Relaxed surfaces of GeAg2Au (Pmm2)

Miller indices refer to the conventional cell with roughly a = 2.9 Å, b = 4.8 Å, c = 5.1 Å. A slab's termination, or an adsorbate's site, needn't be the most stable one. Unless it was free, the lattice is the bulk crystal's, which may come from another functional.

A (010) slab (6 Ag, 3 Au and 3 Ge atoms), relaxed in r2SCAN with the first 4 atoms held:
12
Lattice="2.9054 0 0 0 5.1153 0 0 0 26.2133" pbc="T T F"
Ge 0 0.024 11.925
Ag 1.453 2.568 11.925
Ag 0 1.686 14.288
Au 1.453 4.244 14.288
Ag 1.453 2.417 7.183
Ge 0 4.974 7.288
Au 1.453 4.241 9.538
Ag 0 1.668 9.574
Ge 0 0.061 16.604
Ag 1.453 2.571 16.672
Au 1.453 4.441 18.902
Ag 0 1.887 19.12

A (010) slab (12 Ag, 6 Au and 6 Ge atoms), relaxed in r2SCAN:
24
Lattice="2.9054 0 0 0 10.2305 0 0 0 28.5759" pbc="T T F"
Ge 0 5.292 7.177
Ag 1.453 7.583 7.648
Au 1.453 4.017 8.976
Ag 0 1.595 9.363
Au 1.453 9.341 9.747
Ag 0 6.541 9.862
Ag 1.453 2.798 11.598
Ge 0 0.114 11.842
Ag 1.453 7.64 12.108
Ge 0 5.144 12.178
Ag 0 1.825 14.005
Au 1.453 4.355 14.324
Au 1.453 9.47 14.252
Ag 0 6.94 14.571
Ge 0 0.029 16.398
Ag 1.453 2.525 16.468
Ge 0 5.229 16.734
Ag 1.453 7.913 16.978
Ag 0 1.426 18.714
Au 1.453 4.226 18.829
Ag 0 6.71 19.213
Au 1.453 9.132 19.6
Ag 1.453 2.467 20.928
Ge 0 0.176 21.399

A (101) slab (12 Ag, 6 Au and 6 Ge atoms), relaxed in r2SCAN with the first 8 atoms held:
24
Lattice="4.7253 0 0 0 5.8828 0 0 0 27.8595" pbc="T T F"
Ag 2.363 0.112 12.253
Au 2.363 3.053 12.253
Ge 0 1.557 13.074
Ag 0 4.51 13.08
Au 2.363 1.618 14.779
Ag 2.363 4.56 14.779
Ge 0 0.122 15.6
Ag 0 3.075 15.607
Ag 2.363 2.811 7.152
Ge 0 4.495 7.248
Au 2.363 5.688 7.301
Ag 0 1.278 7.797
Ge 0 3.299 9.525
Ag 2.363 1.559 9.711
Au 2.363 4.476 9.898
Ag 0 0.142 10.546
Ag 2.363 2.916 17.345
Au 2.363 5.815 17.346
Ag 0 1.478 18.139
Ge 0 4.346 18.17
Ag 2.363 1.313 19.892
Au 2.363 4.165 20.034
Ag 0 5.795 20.55
Ge 0 2.9 20.601

A (001) slab (6 Ag, 3 Au and 3 Ge atoms), relaxed in r2SCAN with the first 4 atoms held:
12
Lattice="2.9054 0 0 0 4.7253 0 0 0 28.0835" pbc="T T F"
Ge 0 0 12.315
Au 1.453 2.363 13.211
Ag 1.453 0 14.886
Ag 0 2.363 15.768
Ge 0 0 7.345
Au 1.453 2.363 8.089
Ag 1.453 0 9.809
Ag 0 2.363 10.664
Ge 0 0 17.434
Au 1.453 2.363 18.3
Ag 1.453 0 20.105
Ag 0 2.363 20.804

A (111) slab (14 Ag, 7 Au and 7 Ge atoms), relaxed in r2SCAN with the first 12 atoms held:
28
Lattice="5.5471 0 0 1.5218 5.6826 0 0 0 28.1576" pbc="T T F"
Ag 3.264 0.676 11.662
Ge 4.025 3.505 11.656
Ag 0.491 1.47 12.046
Au 1.252 4.311 12.046
Ge 2.503 2.427 13.884
Ag 3.264 5.281 13.89
Ag 4.516 0.392 14.274
Au 5.277 3.233 14.274
Ge 0.982 1.349 16.112
Ag 1.743 4.203 16.118
Au 3.755 2.155 16.502
Ag 4.516 4.996 16.502
Ge 0.371 0.041 7.233
Ag 0.878 2.791 7.223
Ag 3.607 3.601 7.56
Au 2.857 0.803 7.687
Ge 5.691 4.672 9.109
Ag 4.856 1.831 9.432
Ag 2.068 2.547 9.862
Au 2.727 5.368 9.876
Ge 4.956 0.21 18.175
Ag 5.867 2.968 18.324
Ag 3.07 4.077 18.702
Au 2.7 1.148 19.084
Au 0.474 0.408 20.606
Ag 4.345 2.759 20.827
Ag 1.522 3.194 20.874
Ge 5.099 5.359 21.057

A (110) slab (36 Ag, 18 Au and 18 Ge atoms), relaxed in r2SCAN with the first 24 atoms held:
72
Lattice="5.1153 0 0 0 16.6413 0 0 0 28.0125" pbc="T T F"
Au 0.872 0.27 12.15
Ge 5.091 3.044 12.15
Au 0.872 5.817 12.15
Ge 5.091 8.591 12.15
Au 0.872 11.364 12.15
Ge 5.091 14.138 12.15
Ag 3.429 1.031 13.388
Ag 2.547 3.804 13.388
Ag 3.429 6.578 13.388
Ag 2.547 9.352 13.388
Ag 3.429 12.125 13.388
Ag 2.547 14.899 13.388
Au 0.872 1.792 14.625
Ge 5.091 4.565 14.625
Au 0.872 7.339 14.625
Ge 5.091 10.112 14.625
Au 0.872 12.886 14.625
Ge 5.091 15.66 14.625
Ag 3.429 2.553 15.863
Ag 2.547 5.326 15.863
Ag 3.429 8.1 15.863
Ag 2.547 10.873 15.863
Ag 3.429 13.647 15.863
Ag 2.547 16.42 15.863
Ge 0.28 5.582 7.05
Ge 1.272 10.7 7.056
Ge 0.26 0.391 7.274
Ag 2.88 6.41 7.429
Au 0.678 8.166 7.509
Ag 3.85 11.808 7.459
Au 0.897 2.811 7.912
Ag 2.887 0.819 8.037
Au 1.35 13.066 8.066
Ag 3.468 3.81 8.323
Ag 3.258 9.185 8.277
Ag 3.668 14.676 8.345
Au 1.04 15.652 9.344
Au 1.115 5.068 9.495
Au 0.776 10.083 9.643
Ge 4.696 7.153 9.651
Ge 4.878 1.484 9.892
Ge 4.827 12.618 9.99
Ag 2.358 2.387 10.722
Ag 2.33 7.818 10.765
Ag 2.381 13.455 10.798
Ag 3.312 10.564 10.888
Ag 3.412 16.136 10.918
Ag 3.509 5.024 10.956
Au 0.782 3.38 17.057
Au 0.901 8.822 17.056
Ge 0.017 11.798 17.081
Au 0.836 14.513 17.061
Ge 0.099 6.126 17.159
Ge 5.08 0.673 17.314
Ag 2.534 1.329 18.264
Ag 3.375 4.101 18.272
Ag 3.462 9.601 18.295
Ag 2.518 12.494 18.303
Ag 3.463 15.186 18.286
Ag 2.696 6.885 18.407
Au 0.9 10.422 19.386
Ag 0.187 7.731 19.599
Au 1.046 3.248 19.91
Ge 0.358 0.678 20.024
Au 0.917 14.792 19.974
Ge 1.611 5.615 20.505
Ag 4.156 5.392 20.618
Ag 3.535 11.054 20.635
Ag 3.611 2.591 20.691
Ag 3.555 13.774 20.739
Ag 2.978 16.555 20.686
Ge 1.024 12.427 20.88
